Relaxed structures: TiPd2In

In TiPd2In, every Ti atom was replaced by Mg, Mn, Zn or Hf. Each began in the structure of TiPd2In, and the atoms and the lattice relaxed within its symmetry.

TiPd2In (Fm-3m), relaxed in rVV10 (our DFT code):
{"group": "Fm-3m", "cell": {"a": 6.491}, "sites": [["In", "4b", 0, 0, 0.5], ["Pd", "8c", 0.25, 0.25, 0.25], ["Ti", "4a", 0, 0, 0]]}

TiPd2In (Fm-3m), relaxed in r2SCAN-L (VASP):
{"group": "Fm-3m", "cell": {"a": 6.437}, "sites": [["In", "4b", 0, 0, 0.5], ["Pd", "8c", 0.25, 0.25, 0.25], ["Ti", "4a", 0, 0, 0]]}

MgPd2In (Fm-3m), relaxed in rVV10 (our DFT code):
{"group": "Fm-3m", "cell": {"a": 6.525}, "sites": [["In", "4b", 0, 0, 0.5], ["Mg", "4a", 0, 0, 0], ["Pd", "8c", 0.25, 0.25, 0.25]]}

MgPd2In (Fm-3m), relaxed in LAK (VASP):
{"group": "Fm-3m", "cell": {"a": 6.565}, "sites": [["In", "4b", 0, 0, 0.5], ["Mg", "4a", 0, 0, 0], ["Pd", "8c", 0.25, 0.25, 0.25]]}

MgPd2In (Fm-3m), relaxed in r2SCAN-L (VASP):
{"group": "Fm-3m", "cell": {"a": 6.462}, "sites": [["In", "4b", 0, 0, 0.5], ["Mg", "4a", 0, 0, 0], ["Pd", "8c", 0.25, 0.25, 0.25]]}

MgPd2In (Fm-3m), relaxed in HSE06 (our DFT code):
{"group": "Fm-3m", "cell": {"a": 6.441}, "sites": [["In", "4b", 0, 0, 0.5], ["Mg", "4a", 0, 0, 0], ["Pd", "8c", 0.25, 0.25, 0.25]]}

MgPd2In (Fm-3m), relaxed in HISS (our DFT code):
{"group": "Fm-3m", "cell": {"a": 6.43}, "sites": [["In", "4b", 0, 0, 0.5], ["Mg", "4a", 0, 0, 0], ["Pd", "8c", 0.25, 0.25, 0.25]]}

MnPd2In (Fm-3m), spin-polarized, relaxed in rVV10 (our DFT code):
{"group": "Fm-3m", "cell": {"a": 6.446}, "sites": [["In", "4b", 0, 0, 0.5], ["Mn", "4a", 0, 0, 0], ["Pd", "8c", 0.25, 0.25, 0.25]]}

MnPd2In (Fm-3m), spin-polarized, relaxed in LAK (VASP):
{"group": "Fm-3m", "cell": {"a": 6.529}, "sites": [["In", "4b", 0, 0, 0.5], ["Mn", "4a", 0, 0, 0], ["Pd", "8c", 0.25, 0.25, 0.25]]}

MnPd2In (Fm-3m), spin-polarized, relaxed in r2SCAN-L (VASP):
{"group": "Fm-3m", "cell": {"a": 6.407}, "sites": [["In", "4b", 0, 0, 0.5], ["Mn", "4a", 0, 0, 0], ["Pd", "8c", 0.25, 0.25, 0.25]]}

MnPd2In (Fm-3m), spin-polarized, relaxed in HISS (our DFT code):
{"group": "Fm-3m", "cell": {"a": 6.42}, "sites": [["In", "4b", 0, 0, 0.5], ["Mn", "4a", 0, 0, 0], ["Pd", "8c", 0.25, 0.25, 0.25]]}

ZnPd2In (Fm-3m), relaxed in rVV10 (our DFT code):
{"group": "Fm-3m", "cell": {"a": 6.429}, "sites": [["In", "4b", 0, 0, 0.5], ["Pd", "8c", 0.25, 0.25, 0.25], ["Zn", "4a", 0, 0, 0]]}

ZnPd2In (Fm-3m), relaxed in r2SCAN-L (VASP):
{"group": "Fm-3m", "cell": {"a": 6.363}, "sites": [["In", "4b", 0, 0, 0.5], ["Pd", "8c", 0.25, 0.25, 0.25], ["Zn", "4a", 0, 0, 0]]}

ZnPd2In (Fm-3m), relaxed in HISS (our DFT code):
{"group": "Fm-3m", "cell": {"a": 6.32}, "sites": [["In", "4b", 0, 0, 0.5], ["Pd", "8c", 0.25, 0.25, 0.25], ["Zn", "4a", 0, 0, 0]]}

HfPd2In (Fm-3m), relaxed in r2SCAN (our DFT code):
{"group": "Fm-3m", "cell": {"a": 6.545}, "sites": [["Hf", "4a", 0, 0, 0], ["In", "4b", 0, 0, 0.5], ["Pd", "8c", 0.25, 0.25, 0.25]]}

HfPd2In (Fm-3m), relaxed in rVV10 (our DFT code):
{"group": "Fm-3m", "cell": {"a": 6.635}, "sites": [["Hf", "4a", 0, 0, 0], ["In", "4b", 0, 0, 0.5], ["Pd", "8c", 0.25, 0.25, 0.25]]}

HfPd2In (Fm-3m), relaxed in LAK (VASP):
{"group": "Fm-3m", "cell": {"a": 6.664}, "sites": [["Hf", "4a", 0, 0, 0], ["In", "4b", 0, 0, 0.5], ["Pd", "8c", 0.25, 0.25, 0.25]]}

HfPd2In (Fm-3m), relaxed in r2SCAN-L (VASP):
{"group": "Fm-3m", "cell": {"a": 6.573}, "sites": [["Hf", "4a", 0, 0, 0], ["In", "4b", 0, 0, 0.5], ["Pd", "8c", 0.25, 0.25, 0.25]]}

HfPd2In (Fm-3m), relaxed in HSE06 (our DFT code):
{"group": "Fm-3m", "cell": {"a": 6.554}, "sites": [["Hf", "4a", 0, 0, 0], ["In", "4b", 0, 0, 0.5], ["Pd", "8c", 0.25, 0.25, 0.25]]}

HfPd2In (Fm-3m), relaxed in HISS (our DFT code):
{"group": "Fm-3m", "cell": {"a": 6.541}, "sites": [["Hf", "4a", 0, 0, 0], ["In", "4b", 0, 0, 0.5], ["Pd", "8c", 0.25, 0.25, 0.25]]}

MgPd2In (Fm-3m), held on the lattice of TiPd2In, relaxed in r2SCAN (our DFT code):
{"group": "Fm-3m", "cell": {"a": 6.401}, "sites": [["In", "4b", 0, 0, 0.5], ["Mg", "4a", 0, 0, 0], ["Pd", "8c", 0.25, 0.25, 0.25]]}

MgPd2In (Fm-3m), held on the lattice of TiPd2In, relaxed in PBEsol (VASP):
{"group": "Fm-3m", "cell": {"a": 6.362}, "sites": [["In", "4b", 0, 0, 0.5], ["Mg", "4a", 0, 0, 0], ["Pd", "8c", 0.25, 0.25, 0.25]]}

MgPd2In (Fm-3m), held on the lattice of TiPd2In, relaxed in rVV10 (our DFT code):
{"group": "Fm-3m", "cell": {"a": 6.491}, "sites": [["In", "4b", 0, 0, 0.5], ["Mg", "4a", 0, 0, 0], ["Pd", "8c", 0.25, 0.25, 0.25]]}

MgPd2In (Fm-3m), held on the lattice of TiPd2In, relaxed in LAK (VASP):
{"group": "Fm-3m", "cell": {"a": 6.531}, "sites": [["In", "4b", 0, 0, 0.5], ["Mg", "4a", 0, 0, 0], ["Pd", "8c", 0.25, 0.25, 0.25]]}

MgPd2In (Fm-3m), held on the lattice of TiPd2In, relaxed in r2SCAN-L (VASP):
{"group": "Fm-3m", "cell": {"a": 6.437}, "sites": [["In", "4b", 0, 0, 0.5], ["Mg", "4a", 0, 0, 0], ["Pd", "8c", 0.25, 0.25, 0.25]]}

MgPd2In (Fm-3m), held on the lattice of TiPd2In, relaxed in HSE06 (our DFT code):
{"group": "Fm-3m", "cell": {"a": 6.397}, "sites": [["In", "4b", 0, 0, 0.5], ["Mg", "4a", 0, 0, 0], ["Pd", "8c", 0.25, 0.25, 0.25]]}

MgPd2In (Fm-3m), held on the lattice of TiPd2In, relaxed in HISS (our DFT code):
{"group": "Fm-3m", "cell": {"a": 6.381}, "sites": [["In", "4b", 0, 0, 0.5], ["Mg", "4a", 0, 0, 0], ["Pd", "8c", 0.25, 0.25, 0.25]]}
